Relaxed surfaces of BiAlSe2 (R-3m)

Miller indices refer to the conventional cell with roughly a = 3.7 Å, c = 25.9 Å. A slab's termination, or an adsorbate's site, needn't be the most stable one. Unless it was free, the lattice is the bulk crystal's, which may come from another functional.

A (01-12) slab (5 Al, 5 Bi and 10 Se atoms), relaxed in r2SCAN:
20
Lattice="3.6744 0 0 0 8.8572 0 0 0 28.2095" pbc="T T F"
Se 0 4.571 7.136
Al 1.837 3.211 8.149
Bi 0 7.134 8.244
Se 0 1.467 8.471
Se 1.837 3.855 10.473
Al 0 2.183 10.964
Bi 1.837 6.669 11.015
Se 1.837 0.606 11.636
Se 0 2.976 13.437
Al 1.837 1.38 14.105
Bi 0 5.809 14.105
Se 0 8.641 14.773
Se 1.837 2.153 16.574
Al 0 0.577 17.246
Bi 1.837 4.948 17.194
Se 1.837 7.762 17.737
Se 0 1.293 19.739
Bi 0 4.483 19.966
Al 1.837 8.407 20.061
Se 0 7.046 21.073

A (01-15) slab (12 Al, 12 Bi and 24 Se atoms), relaxed in r2SCAN with the first 22 atoms held:
48
Lattice="7.3489 0 0 1.8372 10.1034 0 0 0 30.7108" pbc="T T F"
Se 1.837 0.802 11.463
Se 5.512 0.802 11.463
Bi 1.837 6.763 12.647
Bi 5.512 6.763 12.647
Se 3.674 2.62 13.831
Se 7.349 2.62 13.831
Al 1.837 0.876 14.001
Al 5.512 0.876 14.001
Se 1.837 9.235 14.172
Se 5.512 9.235 14.172
Bi 3.674 5.092 15.355
Bi 7.349 5.092 15.355
Se 1.837 0.949 16.539
Se 5.512 0.949 16.539
Al 1.837 9.309 16.71
Al 5.512 9.309 16.71
Se 3.674 7.564 16.88
Se 7.349 7.564 16.88
Bi 1.837 3.422 18.064
Bi 5.512 3.422 18.064
Se 1.837 9.382 19.248
Se 5.512 9.382 19.248
Bi 1.859 10.05 7.715
Se 7.329 5.803 8.084
Se 3.583 6.127 8.09
Se 3.689 2.697 8.545
Se 7.342 2.472 8.691
Al 1.922 4.426 8.759
Al 5.335 4.532 8.791
Bi 3.42 8.409 9.82
Bi 7.556 8.386 9.785
Al 3.664 2.533 11.18
Se 1.823 4.297 11.175
Se 5.51 4.294 11.187
Al 7.356 2.494 11.264
Al 3.668 7.691 19.446
Se 1.852 5.888 19.536
Se 5.513 5.891 19.524
Al 7.359 7.651 19.531
Bi 3.467 1.799 20.926
Bi 7.603 1.775 20.891
Al 5.688 5.652 21.92
Al 1.752 5.758 21.952
Se 3.681 7.712 22.02
Se 7.335 7.487 22.165
Se 7.44 4.057 22.621
Se 3.694 4.381 22.626
Bi 1.815 0.134 22.996

A (0 1 -1 11) slab (14 Al, 14 Bi and 28 Se atoms), relaxed in r2SCAN with the first 22 atoms held:
56
Lattice="7.3489 0 0 1.8372 14.4945 0 0 0 27.6756" pbc="T T F"
Se 3.674 13.656 11.456
Se 7.349 13.656 11.456
Al 3.674 0.843 11.95
Al 7.349 0.843 11.95
Se 1.837 2.525 12.444
Se 5.512 2.525 12.444
Bi 3.674 6.81 12.894
Bi 7.349 6.81 12.894
Se 1.837 11.095 13.344
Se 5.512 11.095 13.344
Al 3.674 12.776 13.838
Al 7.349 12.776 13.838
Se 1.837 14.458 14.331
Se 5.512 14.458 14.331
Bi 1.837 4.248 14.782
Bi 5.512 4.248 14.782
Se 3.674 8.533 15.232
Se 7.349 8.533 15.232
Al 1.837 10.215 15.726
Al 5.512 10.215 15.726
Se 3.674 11.896 16.219
Se 7.349 11.896 16.219
Se 1.84 4.436 7.608
Se 5.501 4.433 7.605
Bi 1.83 14.293 7.687
Al 3.671 5.959 8.424
Al 7.344 5.921 8.456
Se 1.828 7.706 8.545
Se 5.513 7.701 8.547
Bi 3.367 12.134 9.245
Bi 7.66 12.128 9.249
Se 3.668 1.684 9.518
Se 7.345 1.724 9.566
Al 1.945 3.413 9.932
Al 5.397 3.406 9.929
Se 7.343 4.952 10.665
Se 3.675 5.073 10.672
Bi 1.886 8.932 11.022
Bi 5.451 8.909 11.01
Bi 3.735 2.149 16.666
Bi 7.3 2.126 16.654
Se 5.511 5.985 17.004
Se 1.843 6.106 17.01
Al 7.241 7.644 17.744
Al 3.789 7.651 17.746
Se 1.841 9.333 18.11
Se 5.518 9.373 18.157
Bi 3.363 13.424 18.426
Bi 7.656 13.418 18.431
Se 3.674 3.357 19.129
Se 7.359 3.352 19.13
Al 1.842 5.137 19.219
Al 5.515 5.099 19.252
Bi 1.844 11.259 19.989
Se 3.685 6.625 20.071
Se 7.346 6.622 20.067

A (01-18) slab (7 Al, 7 Bi and 14 Se atoms), relaxed in r2SCAN with the first 12 atoms held:
28
Lattice="3.6744 0 0 0 12.0813 0 0 0 28.5" pbc="T T F"
Se 0 9.679 11.76
Bi 1.837 5.376 11.985
Al 1.837 11.417 11.985
Se 0 1.073 12.21
Se 1.837 7.444 14.025
Bi 0 3.141 14.25
Al 0 9.182 14.25
Se 1.837 10.92 14.475
Se 0 5.208 16.29
Bi 1.837 0.906 16.515
Al 1.837 6.946 16.515
Se 0 8.684 16.74
Se 0 2.304 7.1
Se 0 5.689 7.478
Al 1.837 3.949 7.685
Bi 1.837 9.634 7.9
Se 1.837 11.892 9.434
Al 0 1.64 9.53
Bi 0 7.506 9.67
Se 1.837 3.277 10.025
Se 1.837 3.004 18.475
Bi 0 10.857 18.83
Al 0 4.641 18.97
Se 1.837 6.471 19.066
Bi 1.837 8.729 20.6
Al 1.837 2.333 20.815
Se 0 0.593 21.022
Se 0 3.978 21.4
